Relaxed structures: I4/mmm Ba2ZnN2(001) on Fm-3m LaP(100)

1 cell of Ba2ZnN2(001) on 1 of LaP(100), with [100] along [011]; the film is strained by +3.2% and +3.2% in the plane and −1.5% along its normal. The learned potential PET-MAD placed the film on the substrate, for up to three pairs of terminations. DFT then relaxed up to 6 Å on each side of the interface, with the rest of the substrate held and the rest of the film rigid, and the same atoms of each slab alone.

The interface (8 Ba, 8 La, 8 N, 8 P and 4 Zn atoms), relaxed in r2SCAN+rVV10:
36
Lattice="4.2778 0 0 0 4.2778 0 0 0 60.48" pbc="T T F"
P 4.277 0.009 6.881
La 2.141 2.151 6.932
P 2.133 2.144 9.843
La 0.003 0.008 9.875
P 0 0 12.855
La 2.139 2.139 12.855
La 0 0 15.88
P 2.139 2.139 15.88
P 0 0 18.905
La 2.139 2.139 18.905
La 0 0 21.93
P 2.139 2.139 21.93
La 2.137 2.135 24.94
P 4.276 4.274 24.965
P 2.135 2.131 27.883
La 4.274 4.269 28.108
N 4.277 4.273 30.644
Ba 2.13 2.124 30.803
Zn 4.265 4.262 32.473
N 4.252 4.251 34.292
Ba 2.123 2.12 34.505
Ba 4.26 4.258 36.887
N 2.12 2.119 37.044
Zn 2.121 2.119 38.869
N 2.121 2.12 40.693
Ba 4.26 4.257 40.85
Ba 2.121 2.119 43.248
N 4.259 4.257 43.405
Zn 4.26 4.258 45.23
N 4.26 4.258 47.054
Ba 2.121 2.118 47.211
Ba 4.258 4.256 49.592
N 2.117 2.125 49.715
Zn 2.126 2.121 51.534
N 2.133 2.124 53.34
Ba 4.273 4.256 53.663

The strained slab of I4/mmm Ba2ZnN2(001) alone (8 Ba, 8 N and 4 Zn atoms), relaxed in r2SCAN+rVV10:
20
Lattice="4.2778 0 0 0 4.2778 0 0 0 38.4" pbc="T T F"
Ba 1.966 2.111 7.662
N 3.483 4.247 7.986
Zn 4.088 4.258 9.696
N 0.184 4.266 11.473
Ba 2.082 2.122 11.617
Ba 4.256 4.261 14.019
N 2.116 2.122 14.176
Zn 2.118 2.122 16
N 2.117 2.123 17.825
Ba 4.256 4.26 17.982
Ba 2.117 2.122 20.38
N 4.255 4.26 20.537
Zn 4.256 4.261 22.361
N 4.256 4.261 24.186
Ba 2.118 2.121 24.343
Ba 4.254 4.259 26.724
N 2.114 2.128 26.847
Zn 2.122 2.124 28.666
N 2.129 2.127 30.472
Ba 4.269 4.26 30.794
